Relaxed structures from a DFT study of trifluoroacetylacetone (enol) adsorbed on bare cubic TaN(100), distorted

They can include metastable forms and reference structures, such as a clean host or a free molecule. Learned potentials proposed many of the starting structures, and made any amorphous part.

A slab (C5F3H5N48O2Ta48), relaxed in r2SCAN+rVV10 with the first 32 atoms held:
111
Lattice="12.4087 0 0 0 12.4087 0 0 0 26" pbc="T T F"
N 0 0 5
N 3.102 0 5
N 6.204 0 5
N 9.306 0 5
Ta 1.551 1.551 5
Ta 4.653 1.551 5
Ta 7.755 1.551 5
Ta 10.858 1.551 5
N 0 3.102 5
N 3.102 3.102 5
N 6.204 3.102 5
N 9.306 3.102 5
Ta 1.551 4.653 5
Ta 4.653 4.653 5
Ta 7.755 4.653 5
Ta 10.858 4.653 5
N 0 6.204 5
N 3.102 6.204 5
N 6.204 6.204 5
N 9.306 6.204 5
Ta 1.551 7.755 5
Ta 4.653 7.755 5
Ta 7.755 7.755 5
Ta 10.858 7.755 5
N 0 9.306 5
N 3.102 9.306 5
N 6.204 9.306 5
N 9.306 9.306 5
Ta 1.551 10.858 5
Ta 4.653 10.858 5
Ta 7.755 10.858 5
Ta 10.858 10.858 5
N 4.644 1.364 7.132
N 10.85 1.36 7.128
N 1.561 1.731 7.111
N 7.782 1.722 7.141
Ta 3.307 3.099 7.068
Ta 9.482 3.098 7.12
N 1.55 4.453 7.085
N 7.779 4.47 7.14
N 4.67 4.825 7.104
N 10.86 4.823 7.123
Ta 9.155 6.203 7.121
N 4.65 7.55 7.118
N 10.857 7.573 7.145
N 1.619 7.917 7.114
N 7.771 7.927 7.132
Ta 3.312 9.298 7.132
Ta 9.48 9.295 7.112
N 1.617 10.671 7.106
N 7.775 10.675 7.136
N 10.845 11.02 7.137
N 4.639 11.052 7.118
Ta 9.148 12.399 7.118
Ta 2.897 0.012 7.151
Ta 0.15 6.197 7.224
Ta 2.916 6.172 7.151
Ta 6.081 9.305 7.225
Ta 12.343 9.298 7.216
Ta 0.146 12.398 7.201
Ta 6.32 0.01 7.262
Ta 6.07 3.096 7.272
Ta 12.314 3.085 7.284
Ta 6.33 6.182 7.272
Ta 7.672 1.472 9.23
Ta 10.977 1.635 9.225
N 3.102 3.065 9.161
Ta 10.971 4.568 9.227
Ta 1.554 4.671 9.248
Ta 7.668 4.731 9.231
Ta 7.675 7.705 9.222
Ta 1.442 7.836 9.23
Ta 4.75 7.803 9.216
Ta 11.002 7.854 9.246
Ta 10.994 10.739 9.238
Ta 1.441 10.774 9.219
Ta 4.753 10.813 9.216
Ta 7.661 10.915 9.227
Ta 1.485 1.554 9.327
Ta 4.75 1.624 9.29
Ta 4.711 4.597 9.323
N 3.106 6.248 9.314
N 3.102 12.373 9.291
N 9.335 3.101 9.372
N 9.311 6.205 9.361
N 3.131 9.309 9.413
N 9.321 9.3 9.365
N 9.302 12.398 9.352
N 6.324 3.112 9.629
N 12.388 6.214 9.582
N 12.366 12.377 9.558
N 0.041 3.135 9.7
N 6.149 6.212 9.665
N 6.271 9.305 9.663
N 6.147 12.402 9.701
N 0.024 9.306 9.94
O 1.976 1.722 11.349
C 3.815 4.134 11.42
O 2.338 4.378 11.357
H 1.922 3.53 11.632
C 4.119 2.7 11.741
C 3.243 1.635 11.772
H 3.297 11.906 11.829
H 5.073 2.546 12.235
F 4.028 6.329 12.302
C 3.604 0.347 12.445
C 4.292 5.024 12.54
H 4.67 0.278 12.66
F 5.63 4.91 12.696
H 3.048 0.282 13.384
F 3.738 4.748 13.744

A slab (C5F3H5N48O2Ta48), relaxed in r2SCAN+rVV10 with the first 32 atoms held:
111
Lattice="12.4087 0 0 0 12.4087 0 0 0 26" pbc="T T F"
N 0 0 5
N 3.102 0 5
N 6.204 0 5
N 9.306 0 5
Ta 1.551 1.551 5
Ta 4.653 1.551 5
Ta 7.755 1.551 5
Ta 10.858 1.551 5
N 0 3.102 5
N 3.102 3.102 5
N 6.204 3.102 5
N 9.306 3.102 5
Ta 1.551 4.653 5
Ta 4.653 4.653 5
Ta 7.755 4.653 5
Ta 10.858 4.653 5
N 0 6.204 5
N 3.102 6.204 5
N 6.204 6.204 5
N 9.306 6.204 5
Ta 1.551 7.755 5
Ta 4.653 7.755 5
Ta 7.755 7.755 5
Ta 10.858 7.755 5
N 0 9.306 5
N 3.102 9.306 5
N 6.204 9.306 5
N 9.306 9.306 5
Ta 1.551 10.858 5
Ta 4.653 10.858 5
Ta 7.755 10.858 5
Ta 10.858 10.858 5
N 4.637 1.341 7.12
N 10.859 1.387 7.124
N 1.597 1.715 7.117
N 7.751 1.709 7.15
Ta 3.317 3.079 7.149
Ta 9.452 3.096 7.125
N 1.609 4.457 7.104
N 7.755 4.479 7.139
N 4.597 4.836 7.097
N 10.84 4.819 7.147
Ta 2.879 6.207 7.148
Ta 9.151 6.198 7.114
N 4.596 7.573 7.107
N 10.842 7.578 7.136
N 1.568 7.946 7.114
N 7.761 7.922 7.146
Ta 3.298 9.315 7.14
Ta 9.459 9.316 7.127
N 1.563 10.656 7.106
N 7.734 10.687 7.108
N 4.644 11.045 7.113
N 10.867 11.02 7.102
Ta 2.9 12.386 7.147
Ta 9.141 12.403 7.073
Ta 6.061 3.091 7.214
Ta 12.326 3.102 7.23
Ta 0.138 6.193 7.199
Ta 6.285 6.204 7.226
Ta 6.06 9.307 7.224
Ta 0.133 12.394 7.224
Ta 6.336 0.001 7.31
Ta 12.285 9.312 7.272
N 9.353 0.044 9.167
Ta 4.752 1.54 9.218
Ta 1.42 1.662 9.235
Ta 1.431 4.592 9.225
Ta 10.987 4.551 9.246
Ta 4.756 4.717 9.214
Ta 7.626 4.767 9.239
Ta 7.619 7.637 9.245
Ta 4.762 7.683 9.222
Ta 1.437 7.8 9.216
Ta 10.946 7.871 9.229
Ta 4.748 10.828 9.213
Ta 1.452 10.854 9.211
Ta 10.969 1.655 9.267
N 9.315 3.123 9.326
N 9.294 6.202 9.349
N 9.276 9.277 9.313
Ta 10.888 10.822 9.316
Ta 7.719 10.936 9.279
N 3.067 0.006 9.35
Ta 7.688 1.447 9.375
N 3.133 3.109 9.381
N 3.061 6.205 9.369
N 3.133 9.297 9.378
N 0 0.022 9.533
N 6.236 3.109 9.549
N 12.366 6.215 9.562
N 6.245 9.29 9.572
N 0.034 9.334 9.743
N 6.112 12.372 9.721
N 0.028 3.13 9.942
N 6.161 6.192 9.897
O 8.149 1.295 11.382
O 8.497 11.097 11.362
C 9.98 11.305 11.444
H 8.102 11.939 11.689
C 10.276 0.31 11.83
C 9.413 1.374 11.848
H 9.441 3.51 11.937
F 10.197 9.069 12.237
H 11.236 0.46 12.31
C 9.74 2.655 12.55
C 10.432 10.37 12.541
F 11.761 10.494 12.746
H 10.8 2.732 12.79
H 9.161 2.706 13.476
F 9.832 10.579 13.734

A slab (C5F3H5N48O2Ta48), relaxed in r2SCAN+rVV10 with the first 32 atoms held:
111
Lattice="12.4087 0 0 0 12.4087 0 0 0 26" pbc="T T F"
N 0 0 5
N 3.102 0 5
N 6.204 0 5
N 9.306 0 5
Ta 1.551 1.551 5
Ta 4.653 1.551 5
Ta 7.755 1.551 5
Ta 10.858 1.551 5
N 0 3.102 5
N 3.102 3.102 5
N 6.204 3.102 5
N 9.306 3.102 5
Ta 1.551 4.653 5
Ta 4.653 4.653 5
Ta 7.755 4.653 5
Ta 10.858 4.653 5
N 0 6.204 5
N 3.102 6.204 5
N 6.204 6.204 5
N 9.306 6.204 5
Ta 1.551 7.755 5
Ta 4.653 7.755 5
Ta 7.755 7.755 5
Ta 10.858 7.755 5
N 0 9.306 5
N 3.102 9.306 5
N 6.204 9.306 5
N 9.306 9.306 5
Ta 1.551 10.858 5
Ta 4.653 10.858 5
Ta 7.755 10.858 5
Ta 10.858 10.858 5
N 4.659 1.348 7.099
N 11 1.402 7.102
N 1.578 1.738 7.108
N 7.621 1.668 7.059
Ta 9.382 2.944 7.131
Ta 3.316 3.09 7.147
N 1.603 4.456 7.109
N 7.777 4.468 7.131
N 10.802 4.737 7.125
N 4.596 4.851 7.108
Ta 9.154 6.208 7.111
N 4.62 7.578 7.104
N 1.603 7.927 7.107
N 7.769 7.944 7.141
Ta 3.335 9.32 7.147
Ta 9.468 9.305 7.104
N 1.629 10.655 7.106
N 7.815 10.78 7.12
N 10.855 11.035 7.125
N 4.632 11.057 7.111
Ta 2.905 0.012 7.151
Ta 9.231 0.132 7.153
Ta 6.035 3.102 7.213
Ta 0.139 6.178 7.195
Ta 2.888 6.192 7.156
Ta 6.298 6.208 7.219
N 10.851 7.565 7.156
Ta 6.077 9.339 7.196
Ta 12.336 9.295 7.216
Ta 0.183 12.395 7.208
Ta 12.333 3.091 7.298
Ta 6.324 12.389 7.365
Ta 1.437 1.573 9.226
Ta 4.734 1.568 9.208
Ta 1.445 4.606 9.222
Ta 10.961 4.56 9.217
Ta 4.789 4.757 9.226
Ta 7.641 4.759 9.243
Ta 7.64 7.627 9.24
Ta 4.778 7.663 9.219
Ta 1.44 7.838 9.225
Ta 11.002 7.871 9.247
Ta 11.015 10.734 9.228
Ta 1.448 10.767 9.221
Ta 4.786 10.882 9.224
Ta 10.888 1.649 9.311
N 9.272 3.168 9.267
N 9.306 6.21 9.347
N 9.347 9.29 9.32
N 9.412 12.362 9.308
Ta 7.766 1.47 9.353
N 3.136 3.114 9.371
N 3.073 6.211 9.367
N 3.152 9.294 9.363
Ta 7.717 10.978 9.402
N 3.075 12.398 9.354
N 6.234 3.11 9.509
N 6.247 9.292 9.497
N 12.377 6.201 9.553
N 12.395 12.401 9.559
N 6.127 0.054 9.72
N 0.042 3.108 9.799
N 6.181 6.223 9.941
N 0.038 9.299 9.939
O 10.068 1.802 11.403
O 7.922 10.93 11.36
C 8.508 1.602 11.565
F 8.23 4.08 11.574
H 10.446 1.21 12.07
C 8.072 2.879 12.279
C 8.076 11.616 12.465
C 8.331 0.539 12.585
F 6.768 2.825 12.572
F 8.736 3.129 13.424
H 8.431 0.859 13.619
H 8.713 9.956 13.64
H 6.987 10.265 13.697
C 7.966 10.751 13.687
H 8.096 11.315 14.607

A slab (C5F3H5N48O2Ta48), relaxed in rev-vdW-DF2 with the first 32 atoms held:
111
Lattice="12.4534 0 0 0 12.4534 0 0 0 26.0936" pbc="T T F"
N 0 0 5.018
N 3.113 0 5.018
N 6.226 0 5.018
N 9.339 0 5.018
Ta 1.557 1.557 5.018
Ta 4.67 1.557 5.018
Ta 7.783 1.557 5.018
Ta 10.897 1.557 5.018
N 0 3.113 5.018
N 3.113 3.113 5.018
N 6.226 3.113 5.018
N 9.339 3.113 5.018
Ta 1.557 4.67 5.018
Ta 4.67 4.67 5.018
Ta 7.783 4.67 5.018
Ta 10.897 4.67 5.018
N 0 6.226 5.018
N 3.113 6.226 5.018
N 6.226 6.226 5.018
N 9.339 6.226 5.018
Ta 1.557 7.783 5.018
Ta 4.67 7.783 5.018
Ta 7.783 7.783 5.018
Ta 10.897 7.783 5.018
N 0 9.339 5.018
N 3.113 9.339 5.018
N 6.226 9.339 5.018
N 9.339 9.339 5.018
Ta 1.557 10.897 5.018
Ta 4.67 10.897 5.018
Ta 7.783 10.897 5.018
Ta 10.897 10.897 5.018
N 1.56 1.721 7.142
Ta 3.292 3.114 7.11
N 1.549 4.492 7.128
N 4.691 4.834 7.115
Ta 2.939 0.004 7.173
Ta 9.178 -0.001 7.16
N 4.663 1.381 7.151
N 10.888 1.376 7.155
N 7.797 1.728 7.166
Ta 9.504 3.11 7.17
N 7.793 4.489 7.164
N 10.897 4.836 7.152
Ta 2.958 6.207 7.177
Ta 9.184 6.219 7.165
N 4.666 7.603 7.161
N 10.887 7.602 7.161
N 1.586 7.948 7.162
N 7.801 7.95 7.16
Ta 3.284 9.336 7.163
Ta 9.502 9.333 7.161
N 1.579 10.715 7.154
N 7.802 10.724 7.162
N 4.662 11.071 7.159
N 10.88 11.064 7.159
Ta 6.339 0.009 7.275
Ta 6.096 3.109 7.295
Ta 12.348 3.1 7.29
Ta 0.131 6.22 7.265
Ta 6.348 6.211 7.278
Ta 6.117 9.339 7.255
Ta 12.345 9.333 7.251
Ta 0.126 12.45 7.256
N 3.084 3.076 9.208
Ta 7.714 1.506 9.273
Ta 4.739 1.633 9.333
Ta 10.977 1.593 9.266
Ta 10.983 4.628 9.267
Ta 1.553 4.707 9.301
Ta 7.709 4.724 9.271
Ta 1.477 7.772 9.267
Ta 4.763 7.844 9.268
Ta 7.714 7.769 9.269
Ta 10.987 7.82 9.269
Ta 4.763 10.838 9.266
Ta 10.985 10.837 9.266
Ta 1.472 10.9 9.257
Ta 7.7 10.923 9.273
Ta 1.498 1.514 9.367
N 9.362 3.113 9.432
Ta 4.693 4.615 9.36
N 9.337 6.229 9.429
N 3.124 6.27 9.385
N 3.126 9.342 9.435
N 9.353 9.336 9.436
N 3.122 12.417 9.361
N 9.331 12.443 9.42
N 0.027 3.128 9.645
N 6.317 3.127 9.645
N 6.186 6.233 9.651
N 12.426 6.229 9.663
N 0.033 9.332 9.728
N 6.28 9.34 9.717
N 12.398 12.425 9.652
N 6.184 12.452 9.683
O 1.973 1.729 11.408
O 2.329 4.37 11.416
C 3.816 4.139 11.468
H 1.923 3.487 11.652
C 3.255 1.631 11.818
C 4.137 2.698 11.766
H 3.272 11.934 11.92
H 5.102 2.547 12.258
F 4.013 6.333 12.398
C 3.613 0.347 12.508
C 4.295 5.018 12.607
H 4.692 0.264 12.695
F 5.647 4.912 12.754
H 3.083 0.314 13.474
F 3.748 4.705 13.82

A slab (C5F3H5N48O2Ta48), relaxed in vdW-DF2 with the first 32 atoms held:
111
Lattice="12.7711 0 0 0 12.7711 0 0 0 26.7592" pbc="T T F"
N 0 0 5.146
N 3.193 0 5.146
N 6.385 0 5.146
N 9.578 0 5.146
Ta 1.596 1.596 5.146
Ta 4.789 1.596 5.146
Ta 7.981 1.596 5.146
Ta 11.175 1.596 5.146
N 0 3.193 5.146
N 3.193 3.193 5.146
N 6.385 3.193 5.146
N 9.578 3.193 5.146
Ta 1.596 4.789 5.146
Ta 4.789 4.789 5.146
Ta 7.981 4.789 5.146
Ta 11.175 4.789 5.146
N 0 6.385 5.146
N 3.193 6.385 5.146
N 6.385 6.385 5.146
N 9.578 6.385 5.146
Ta 1.596 7.981 5.146
Ta 4.789 7.981 5.146
Ta 7.981 7.981 5.146
Ta 11.175 7.981 5.146
N 0 9.578 5.146
N 3.193 9.578 5.146
N 6.385 9.578 5.146
N 9.578 9.578 5.146
Ta 1.596 11.175 5.146
Ta 4.789 11.175 5.146
Ta 7.981 11.175 5.146
Ta 11.175 11.175 5.146
Ta 9.515 0.128 7.333
N 4.763 1.428 7.324
Ta 9.659 3.064 7.334
Ta 3.453 3.215 7.316
N 1.649 4.572 7.336
N 11.127 4.887 7.323
N 4.775 5.003 7.301
Ta 9.512 6.533 7.334
N 4.744 7.812 7.338
N 1.647 8.139 7.339
Ta 9.636 9.43 7.336
N 1.661 10.973 7.323
N 11.12 11.256 7.348
N 4.729 11.382 7.316
N 11.264 1.438 7.385
N 7.907 1.749 7.394
N 1.633 1.762 7.364
Ta 6.226 3.232 7.446
N 8.038 4.705 7.352
Ta 0.189 6.343 7.402
Ta 2.961 6.363 7.368
N 11.281 7.83 7.377
N 7.877 8.136 7.382
Ta 3.438 9.589 7.38
Ta 6.194 9.607 7.41
N 8.033 11.069 7.353
Ta 0.185 12.741 7.385
Ta 2.944 12.767 7.373
Ta 6.434 0.014 7.509
Ta 12.751 3.167 7.522
Ta 6.429 6.384 7.521
Ta 12.73 9.565 7.513
N 3.231 3.157 9.433
N 3.203 0.002 9.549
Ta 11.351 4.64 9.549
N 3.177 6.398 9.547
Ta 1.434 11.036 9.543
Ta 11.306 11.025 9.529
Ta 4.952 11.319 9.546
Ta 7.841 11.313 9.54
Ta 7.84 1.429 9.59
Ta 4.94 1.535 9.565
Ta 11.387 1.754 9.604
N 9.672 3.18 9.58
Ta 1.511 4.679 9.599
Ta 4.846 4.823 9.645
Ta 7.817 4.957 9.566
N 9.539 6.394 9.593
Ta 4.938 7.839 9.559
Ta 7.834 7.847 9.579
Ta 1.444 8.095 9.551
Ta 11.315 8.125 9.572
N 3.182 9.58 9.581
N 9.598 9.574 9.605
N 9.543 12.745 9.591
Ta 1.53 1.713 9.725
N 6.48 3.199 9.809
N 12.746 6.386 9.783
N 6.404 9.584 9.78
N 12.748 12.762 9.768
N 6.379 6.393 10.282
N 0.007 9.576 10.297
N 6.384 12.757 10.316
N 12.705 3.247 10.364
O 2.067 1.806 11.725
O 2.394 4.574 11.721
C 3.914 4.304 11.835
C 3.333 1.783 12.233
C 4.18 2.869 12.223
H 1.932 3.867 12.218
H 3.452 12.401 12.365
H 5.128 2.73 12.731
F 4.103 6.562 12.693
C 3.681 0.508 12.975
C 4.344 5.229 12.97
F 5.694 5.104 13.218
H 4.731 0.479 13.269
H 3.061 0.446 13.875
F 3.702 4.982 14.178
